Relaxed structures: Pmn21 Cu2ZnSiS4(010) on Fm-3m NaI(110)

3 cells of Cu2ZnSiS4(010) on 5 of NaI(110), with [001] along [001]; the film is strained by +4.6% and +3.2% in the plane and −2.9% along its normal. The learned potential PET-MAD placed the film on the substrate, for up to three pairs of terminations. DFT then relaxed up to 6 Å on each side of the interface, with the rest of the substrate held and the rest of the film rigid, and the same atoms of each slab alone.

The interface (36 Cu, 40 I, 40 Na, 72 S, 18 Si and 18 Zn atoms), relaxed in r2SCAN+rVV10:
224
Lattice="0 6.3809 0 -22.5599 0 0 0 0 48" pbc="T T F"
I -20.302 0.002 6.644
I -15.79 0.002 6.644
I -11.278 0.002 6.644
I -6.766 0.002 6.644
I -2.254 0.002 6.644
Na -20.306 3.196 6.903
Na -15.795 3.196 6.903
Na -11.283 3.196 6.903
Na -6.771 3.196 6.903
Na -2.259 3.196 6.903
Na -22.555 0.003 8.834
Na -18.043 0.003 8.834
Na -13.531 0.003 8.834
Na -9.019 0.003 8.834
Na -4.507 0.003 8.834
I -18.049 3.192 8.965
I -13.537 3.192 8.965
I -9.025 3.192 8.965
I -4.513 3.192 8.965
I -0.001 3.192 8.965
I -20.304 0 11.186
I -15.792 0 11.186
I -11.28 0 11.186
I -6.768 0 11.186
I -2.256 0 11.186
Na -20.304 3.19 11.186
Na -15.792 3.19 11.186
Na -11.28 3.19 11.186
Na -6.768 3.19 11.186
Na -2.256 3.19 11.186
Na -18.048 0 13.442
Na -13.536 0 13.442
Na -9.024 0 13.442
Na -4.512 0 13.442
Na 0 0 13.442
I -18.048 3.19 13.442
I -13.536 3.19 13.442
I -9.024 3.19 13.442
I -4.512 3.19 13.442
I 0 3.19 13.442
I -20.304 0 15.698
I -15.792 0 15.698
I -11.28 0 15.698
I -6.768 0 15.698
I -2.256 0 15.698
Na -20.304 3.19 15.698
Na -15.792 3.19 15.698
Na -11.28 3.19 15.698
Na -6.768 3.19 15.698
Na -2.256 3.19 15.698
I -18.041 3.184 17.93
I -9.025 3.183 17.924
I -4.502 3.183 17.921
Na -22.532 6.376 17.921
Na -13.555 6.374 17.926
Na -9.025 6.373 17.898
Na -4.507 6.373 17.893
I -13.531 3.184 17.966
I -0.002 3.186 17.953
Na -18.042 6.373 17.966
I -11.271 6.364 20.138
I -6.76 6.367 20.115
I -2.253 6.367 20.125
Na -20.316 3.177 20.23
Na -11.234 3.169 20.226
Na -6.753 3.17 20.151
Na -2.281 3.171 20.218
I -20.319 6.371 20.212
I -15.756 6.369 20.226
Na -15.783 3.175 20.261
Na -9.027 6.353 22.226
Na -4.489 6.359 22.216
I -18.076 3.2 22.328
Na -13.46 6.348 22.335
Na -0.055 6.347 22.303
Na -18.03 0.028 22.427
I -8.902 3.193 22.374
I -4.587 3.201 22.376
I -13.389 3.178 22.485
I -0.111 3.184 22.463
S -19.703 0.3 24.874
S -16.198 0.306 24.865
S -12.204 0.308 24.876
S -8.673 0.285 24.939
S -4.674 0.287 24.944
S -1.14 0.305 24.891
Cu -12.347 2.578 25.022
Cu -8.633 2.582 25.036
Cu -4.73 2.583 25.038
Cu -1.009 2.581 25.022
Cu -19.736 2.51 25.283
Cu -16.15 2.5 25.327
S -10.502 3.724 25.761
S -2.858 3.72 25.757
S -6.681 3.438 25.902
S -17.945 3.772 25.874
Si -10.453 5.907 25.888
Si -2.895 5.903 25.89
Si -17.949 5.958 25.921
S -21.675 3.485 25.973
S -14.221 3.496 25.992
Zn -6.673 5.84 25.999
Zn -21.716 5.896 25.995
Zn -14.186 5.91 25.995
Zn -2.911 2.662 27.848
S -17.948 0.298 27.934
S -10.451 0.264 27.903
S -2.895 0.259 27.906
Zn -10.435 2.666 27.851
Si -6.675 2.702 27.933
Si -21.703 2.726 27.984
Zn -17.951 2.695 27.954
Si -14.195 2.731 27.998
S -21.7 0.547 28.091
S -6.672 0.526 28.086
S -14.196 0.552 28.094
S -8.439 3.486 28.939
S -4.91 3.485 28.938
Cu -16.055 5.823 28.946
Cu -8.551 5.81 28.932
Cu -4.795 5.81 28.94
Cu -1.007 5.811 28.942
S -19.95 3.511 28.995
S -15.953 3.514 28.999
S -12.422 3.498 28.972
S -0.917 3.494 28.96
Cu -19.84 5.824 28.952
Cu -12.332 5.815 28.95
S -19.714 0.308 31.095
S -16.179 0.305 31.089
S -12.194 0.308 31.095
S -8.659 0.305 31.089
S -4.674 0.308 31.095
S -1.139 0.305 31.089
Cu -19.844 2.637 31.121
Cu -16.078 2.634 31.116
Cu -12.324 2.637 31.121
Cu -8.558 2.634 31.116
Cu -4.804 2.637 31.121
Cu -1.038 2.634 31.116
S -17.954 3.725 31.971
S -10.434 3.725 31.971
S -2.914 3.725 31.971
Si -17.946 5.902 32.084
Si -10.426 5.902 32.084
Si -2.906 5.902 32.084
S -21.721 3.472 32.173
S -14.201 3.472 32.173
S -6.681 3.472 32.173
Zn -21.716 5.883 32.187
Zn -14.196 5.883 32.187
Zn -6.676 5.883 32.187
S -17.963 0.286 34.086
S -10.443 0.286 34.086
S -2.923 0.286 34.086
Zn -17.956 2.696 34.076
Zn -10.436 2.696 34.076
Zn -2.916 2.696 34.076
Si -21.706 2.715 34.177
Si -14.186 2.715 34.177
Si -6.666 2.715 34.177
S -21.716 0.537 34.287
S -14.196 0.537 34.287
S -6.676 0.537 34.287
Cu -19.841 5.828 35.142
Cu -16.087 5.827 35.134
Cu -12.321 5.828 35.142
Cu -8.567 5.827 35.134
Cu -4.801 5.828 35.142
Cu -1.047 5.827 35.134
S -19.938 3.501 35.169
S -15.955 3.499 35.165
S -12.418 3.501 35.169
S -8.435 3.499 35.165
S -4.899 3.501 35.169
S -0.915 3.499 35.165
S -19.724 0.3 37.296
S -16.18 0.3 37.294
S -12.204 0.3 37.296
S -8.66 0.3 37.294
S -4.684 0.3 37.296
S -1.14 0.3 37.294
Cu -19.824 2.618 37.313
Cu -16.071 2.62 37.31
Cu -12.304 2.618 37.313
Cu -8.551 2.62 37.31
Cu -4.784 2.618 37.313
Cu -1.031 2.62 37.31
S -17.95 3.714 38.148
S -10.43 3.714 38.148
S -2.91 3.714 38.148
S -21.709 3.444 38.34
S -14.189 3.444 38.34
S -6.669 3.444 38.34
Si -17.951 5.884 38.273
Si -10.431 5.884 38.273
Si -2.911 5.884 38.273
Zn -21.712 5.846 38.401
Zn -14.192 5.846 38.401
Zn -6.672 5.846 38.401
S -17.956 0.28 40.286
S -10.436 0.28 40.286
S -2.916 0.28 40.286
Zn -17.951 2.728 40.293
Zn -10.431 2.728 40.293
Zn -2.911 2.728 40.293
Si -21.71 2.742 40.385
Si -14.19 2.742 40.385
Si -6.67 2.742 40.385
S -21.716 0.542 40.537
S -14.196 0.542 40.537
S -6.676 0.542 40.537
Cu -19.899 5.612 40.785
Cu -16.014 5.612 40.788
Cu -12.38 5.612 40.785
Cu -8.494 5.612 40.788
Cu -4.86 5.612 40.785
Cu -0.974 5.612 40.788
S -19.949 3.47 41.381
S -15.953 3.471 41.377
S -12.429 3.47 41.381
S -8.433 3.471 41.377
S -4.909 3.47 41.381
S -0.913 3.471 41.377

The strained slab of Pmn21 Cu2ZnSiS4(010) alone (36 Cu, 72 S, 18 Si and 18 Zn atoms), relaxed in r2SCAN+rVV10:
144
Lattice="0 6.3809 0 -22.5599 0 0 0 0 30.24" pbc="T T F"
S -19.713 0.291 6.866
S -16.183 0.291 6.866
S -12.194 0.292 6.865
S -8.663 0.29 6.866
S -4.673 0.291 6.866
S -1.143 0.291 6.866
Cu -19.77 2.443 7.44
Cu -16.13 2.443 7.44
Cu -12.25 2.443 7.439
Cu -8.61 2.442 7.44
Cu -4.73 2.443 7.439
Cu -1.09 2.442 7.44
S -17.95 3.74 7.714
S -10.43 3.74 7.714
S -2.91 3.739 7.714
Si -17.948 5.951 7.862
Si -10.429 5.951 7.862
Si -2.908 5.951 7.862
S -21.709 3.483 7.957
S -14.19 3.484 7.956
S -6.67 3.483 7.957
Zn -21.707 5.933 7.959
Zn -14.188 5.933 7.959
Zn -6.668 5.933 7.959
Zn -17.949 2.65 9.841
Zn -10.43 2.65 9.841
Zn -2.909 2.65 9.841
S -17.948 0.249 9.905
S -10.428 0.249 9.905
S -2.908 0.248 9.905
Si -21.708 2.708 9.976
Si -14.188 2.708 9.975
Si -6.668 2.708 9.976
S -21.706 0.535 10.098
S -14.186 0.536 10.098
S -6.666 0.535 10.098
Cu -19.835 5.811 10.942
Cu -16.057 5.808 10.935
Cu -12.316 5.811 10.942
Cu -8.538 5.808 10.935
Cu -4.796 5.81 10.942
Cu -1.018 5.809 10.935
S -19.934 3.493 10.954
S -15.963 3.492 10.953
S -12.414 3.493 10.955
S -8.444 3.493 10.953
S -4.894 3.493 10.954
S -0.923 3.493 10.953
S -19.711 0.313 13.084
S -16.176 0.31 13.079
S -12.191 0.313 13.084
S -8.656 0.31 13.079
S -4.671 0.313 13.084
S -1.136 0.31 13.079
Cu -19.841 2.642 13.111
Cu -16.075 2.639 13.106
Cu -12.321 2.642 13.111
Cu -8.555 2.639 13.106
Cu -4.801 2.642 13.111
Cu -1.035 2.639 13.106
S -17.951 3.73 13.961
S -10.431 3.73 13.961
S -2.911 3.73 13.961
Si -17.943 5.907 14.074
Si -10.423 5.907 14.074
Si -2.903 5.907 14.074
S -21.718 3.477 14.163
S -14.198 3.477 14.163
S -6.678 3.477 14.163
Zn -21.713 5.888 14.176
Zn -14.193 5.888 14.176
Zn -6.673 5.888 14.176
S -17.96 0.291 16.076
S -10.44 0.291 16.076
S -2.92 0.291 16.076
Zn -17.953 2.7 16.066
Zn -10.433 2.7 16.066
Zn -2.913 2.7 16.066
Si -21.703 2.72 16.167
Si -14.183 2.72 16.167
Si -6.663 2.72 16.167
S -21.713 0.542 16.277
S -14.193 0.542 16.277
S -6.673 0.542 16.277
Cu -19.838 5.833 17.132
Cu -16.084 5.832 17.124
Cu -12.318 5.833 17.132
Cu -8.564 5.832 17.124
Cu -4.798 5.833 17.132
Cu -1.044 5.832 17.124
S -19.935 3.506 17.159
S -15.952 3.504 17.155
S -12.415 3.506 17.159
S -8.432 3.504 17.155
S -4.896 3.506 17.159
S -0.912 3.504 17.155
S -19.721 0.305 19.286
S -16.177 0.305 19.284
S -12.201 0.305 19.286
S -8.657 0.305 19.284
S -4.681 0.305 19.286
S -1.137 0.305 19.284
Cu -19.821 2.623 19.303
Cu -16.068 2.626 19.3
Cu -12.301 2.623 19.303
Cu -8.548 2.626 19.3
Cu -4.781 2.623 19.303
Cu -1.028 2.626 19.3
S -17.947 3.719 20.138
S -10.427 3.719 20.138
S -2.907 3.719 20.138
S -21.706 3.449 20.33
S -14.186 3.449 20.33
S -6.666 3.449 20.33
Si -17.948 5.889 20.263
Si -10.428 5.889 20.263
Si -2.908 5.889 20.263
Zn -21.709 5.851 20.391
Zn -14.189 5.851 20.391
Zn -6.669 5.851 20.391
S -17.953 0.285 22.276
S -10.433 0.285 22.276
S -2.913 0.285 22.276
Zn -17.948 2.733 22.283
Zn -10.428 2.733 22.283
Zn -2.908 2.733 22.283
Si -21.707 2.747 22.375
Si -14.187 2.747 22.375
Si -6.667 2.747 22.375
S -21.713 0.547 22.527
S -14.193 0.547 22.527
S -6.673 0.547 22.527
Cu -19.896 5.617 22.775
Cu -16.011 5.617 22.777
Cu -12.377 5.617 22.775
Cu -8.491 5.617 22.777
Cu -4.857 5.617 22.775
Cu -0.971 5.617 22.777
S -19.946 3.475 23.371
S -15.95 3.476 23.366
S -12.426 3.475 23.371
S -8.43 3.476 23.366
S -4.906 3.475 23.371
S -0.91 3.476 23.366
